Relaxed structures: In0.5625Ga0.4375As/In0.75Ga0.25As0.5P0.5 on In0.625Al0.375As(001)

Each layer is strained to the substrate's lattice, and an alloy is one quasirandom cell.

Bulk In0.75Ga0.25As0.5P0.5, strained in its (001) plane (8 As, 4 Ga, 12 In and 8 P atoms), relaxed in r2SCAN+rVV10:
32
Lattice="8.3835 0 0 0 8.3835 0 0 0 11.6302" pbc="T T T"
In 8.36 0.06 0.696
In 8.306 4.122 0.746
Ga 4.215 0.027 0.773
In 4.253 4.173 0.812
As 2.181 0.018 2.145
As 6.202 0.111 2.241
As 2.077 4.181 2.228
P 6.288 4.072 2.323
Ga 6.243 2.131 3.718
In 2.108 6.31 3.714
In 6.281 6.254 3.663
In 2.141 2.08 3.756
P 8.27 2.098 5.006
P 8.37 6.282 5.094
P 4.304 2.111 5.185
As 4.213 6.276 5.276
In 8.317 0.02 6.47
Ga 4.268 0.075 6.514
In 8.366 4.169 6.515
Ga 4.219 4.121 6.565
As 2.186 0.028 7.851
P 6.198 0.017 7.888
P 2.202 4.161 7.875
P 6.188 4.176 7.91
In 6.227 6.301 9.332
In 2.104 2.126 9.413
In 6.271 2.083 9.374
In 2.161 6.255 9.368
P 8.365 2.11 10.817
As 8.362 6.266 10.843
As 4.203 2.014 10.969
As 4.221 6.374 11.006

A superlattice of the two layers (36 As, 17 Ga, 31 In and 12 P atoms), relaxed in r2SCAN:
96
Lattice="8.3835 0 0 0 8.3835 0 0 0 35.0305" pbc="T T T"
In 8.344 4.182 0.725
In 8.323 0.011 0.812
In 4.247 0.052 0.845
Ga 4.238 4.147 0.798
As 2.176 4.231 2.156
As 6.215 4.174 2.281
As 2.085 8.315 2.322
As 6.294 0.014 2.469
Ga 2.111 6.219 3.63
In 2.098 2.14 3.745
Ga 6.28 2.156 3.74
Ga 6.272 6.226 3.693
As 0.009 6.175 5.014
As 4.18 6.187 5.035
As 4.3 2.186 5.181
As 8.271 2.192 5.176
Ga 4.221 4.231 6.539
Ga 8.351 4.232 6.539
In 4.224 8.334 6.563
In 8.343 8.329 6.568
As 2.096 4.197 7.843
As 6.284 4.301 7.955
As 2.102 0.003 8.064
As 6.271 8.274 8.177
In 2.116 2.172 9.518
In 6.27 2.162 9.526
In 2.114 6.22 9.513
Ga 6.272 6.219 9.515
As 8.277 6.24 10.923
As 4.299 6.161 10.998
As 0.005 2.124 11.054
As 4.189 2.219 11.13
Ga 4.227 4.238 12.548
In 4.221 8.338 12.489
In 8.345 8.33 12.497
In 8.346 4.231 12.592
As 2.212 4.323 13.979
As 2.095 8.251 14.007
As 6.167 4.201 14.086
As 6.279 8.375 14.098
In 2.134 2.099 15.391
Ga 6.239 2.088 15.427
Ga 2.139 6.286 15.482
Ga 6.251 6.296 15.454
As 8.283 2.122 16.771
As 8.362 6.257 16.775
As 4.282 2.004 16.901
As 4.221 6.38 16.889
Ga 4.237 0.012 18.341
In 8.338 0.013 18.308
In 4.263 4.186 18.364
In 8.294 4.173 18.382
As 2.193 0.014 19.714
As 2.099 4.186 19.811
As 6.189 0.091 19.854
P 6.265 4.089 19.932
In 2.145 2.078 21.333
Ga 6.238 2.134 21.314
In 2.123 6.315 21.304
In 6.268 6.253 21.29
P 8.273 2.099 22.596
P 8.381 6.284 22.688
P 4.298 2.11 22.785
As 4.204 6.279 22.897
In 8.32 0.023 24.069
Ga 4.265 0.078 24.124
In 8.372 4.17 24.112
Ga 4.216 4.118 24.174
As 2.185 0.032 25.462
P 6.199 0.019 25.493
P 2.201 4.162 25.489
P 6.192 4.177 25.514
In 6.226 6.303 26.943
In 2.107 2.127 27.025
In 6.27 2.085 26.983
In 2.165 6.259 26.981
P 8.366 2.104 28.423
As 8.363 6.276 28.454
As 4.204 2.02 28.587
As 4.223 6.373 28.628
In 8.365 0.065 29.946
Ga 4.215 0.031 30.024
In 8.309 4.121 29.968
In 4.257 4.173 30.075
As 2.185 0.026 31.409
As 6.203 0.126 31.489
As 2.061 4.181 31.472
P 6.315 4.071 31.567
In 6.308 6.263 32.886
In 2.126 2.096 33.02
Ga 6.262 2.14 32.983
In 2.083 6.307 32.965
P 8.27 2.067 34.312
P 4.306 2.192 34.423
P 8.357 6.32 34.372
As 4.229 6.2 34.468
